Relaxed surfaces of Sn2As3P (Cm)

Miller indices refer to the conventional cell with roughly a = 7.8 Å, b = 7.8 Å, c = 5.2 Å, beta = 90.2°. A slab's termination, or an adsorbate's site, needn't be the most stable one. Unless it was free, the lattice is the bulk crystal's, which may come from another functional.

A (001) slab (9 As, 3 P and 6 Sn atoms), relaxed in r2SCAN with the first 6 atoms held:
18
Lattice="5.5621 0 0 -0.0135 5.5621 0 0 0 27.9464" pbc="T T F"
As 1.917 1.912 12.374
As 3.641 3.64 12.374
Sn 0.005 2.788 13.981
Sn 2.761 5.55 13.981
P 0.847 4.704 15.458
As 4.769 0.791 15.572
As 1.911 1.918 7.125
As 3.636 3.646 7.125
Sn 0 2.793 8.746
Sn 2.756 5.555 8.746
P 0.836 4.715 10.211
As 4.762 0.798 10.33
As 1.932 1.904 17.619
As 3.65 3.626 17.619
Sn 0.016 2.773 19.219
Sn 2.776 5.54 19.219
P 0.855 4.696 20.695
As 4.781 0.779 20.828

A (010) slab (24 As, 8 P and 16 Sn atoms), relaxed in r2SCAN with the first 20 atoms held:
48
Lattice="7.8756 0 0 -0.0115 10.4689 0 0 0 29.9931" pbc="T T F"
As 7.871 1.608 12.288
As 7.865 6.842 12.288
Sn 1.961 0.001 13.046
Sn 5.899 0.001 13.019
Sn 1.956 5.235 13.046
Sn 5.893 5.235 13.019
As 3.933 1.608 13.776
As 3.927 6.842 13.776
As 6.738 3.645 14.997
P 1.198 3.759 14.997
As 6.732 8.879 14.997
P 1.192 8.993 14.997
As 3.933 1.608 16.217
As 3.927 6.842 16.217
Sn 1.961 0.001 16.947
Sn 1.956 5.235 16.947
Sn 5.899 0.001 16.974
Sn 5.893 5.235 16.974
As 7.871 1.608 17.705
As 7.865 6.842 17.705
As 6.495 8.882 7.223
As 4.574 7.444 7.458
As 3.341 1.078 7.894
P 0.518 7.888 8.165
Sn 1.829 3.293 8.785
Sn 5.517 0.094 9.028
Sn 1.715 9.938 9.178
Sn 5.39 6.449 9.629
As 7.817 1.378 9.848
As 0.139 6.254 9.818
P 5.043 4.19 10.827
P 5.062 9.011 11.045
As 2.78 8.689 11.249
As 2.922 3.448 11.291
As 2.786 3.455 18.744
As 2.916 8.683 18.702
P 5.067 3.776 18.948
P 5.038 9.425 19.166
As 7.811 6.612 20.145
As 0.144 1.02 20.175
Sn 5.395 1.214 20.364
Sn 1.72 4.704 20.815
Sn 5.511 5.329 20.965
Sn 1.823 8.528 21.208
P 0.523 2.654 21.828
As 3.335 6.313 22.099
As 4.58 2.209 22.535
As 6.501 3.648 22.77

A (110) slab (9 As, 3 P and 6 Sn atoms), relaxed in r2SCAN with the first 8 atoms held:
18
Lattice="5.2345 0 0 0.0043 5.5621 0 0 0 29.8479" pbc="T T F"
As 3.631 1.924 11.584
As 1.597 4.773 12.702
Sn 0.006 2.78 13.507
P 1.481 0.864 14.352
As 3.635 3.661 15.418
Sn 0.006 0.024 16.269
As 3.635 1.938 17.146
As 1.601 4.786 18.264
Sn 0.593 2.453 7.6
As 2.552 4.391 8.073
P 1.854 0.746 9.141
As 4.215 3.42 9.647
Sn 0.043 0.04 10.735
Sn 5.221 2.811 19.057
P 1.005 0.666 20.096
As 3.3 3.573 20.644
As 2.58 1.505 21.675
Sn 4.704 5.344 22.145

A (021) slab (15 As, 5 P and 10 Sn atoms), relaxed in r2SCAN with the first 13 atoms held:
30
Lattice="7.6408 0 0 -3.5761 6.7456 0 0 0 30.3483" pbc="T T F"
As -3.414 6.647 12.234
P -1.169 3.89 13.109
As -0.042 5.938 13.177
As 2.959 2.813 13.424
Sn 0.454 2.027 13.783
Sn 2.5 5.392 13.804
As 4.214 2.057 15.376
As -0.054 1.348 16.319
P 2.883 6.046 16.251
As -0.63 4.969 16.566
Sn 2.488 0.802 16.946
Sn 4.506 4.183 16.925
As 0.625 4.213 18.518
As 5.036 4.905 8.014
Sn 0.611 0.939 8.202
As -0.323 4.508 8.874
P 2.448 1.81 9.897
As 3.55 3.906 9.91
As 6.41 0.644 10.366
Sn 0.259 6.534 10.525
Sn -1.657 3.22 10.725
P 2.911 1.507 19.418
As 4.105 3.506 19.452
As 7.065 0.066 19.945
Sn -1.048 2.712 19.946
Sn 0.814 6.27 20.202
Sn 1.807 2.275 22.084
As -2.98 6.575 22.182
P -0.639 3.319 22.334
As -0.636 5.64 22.376
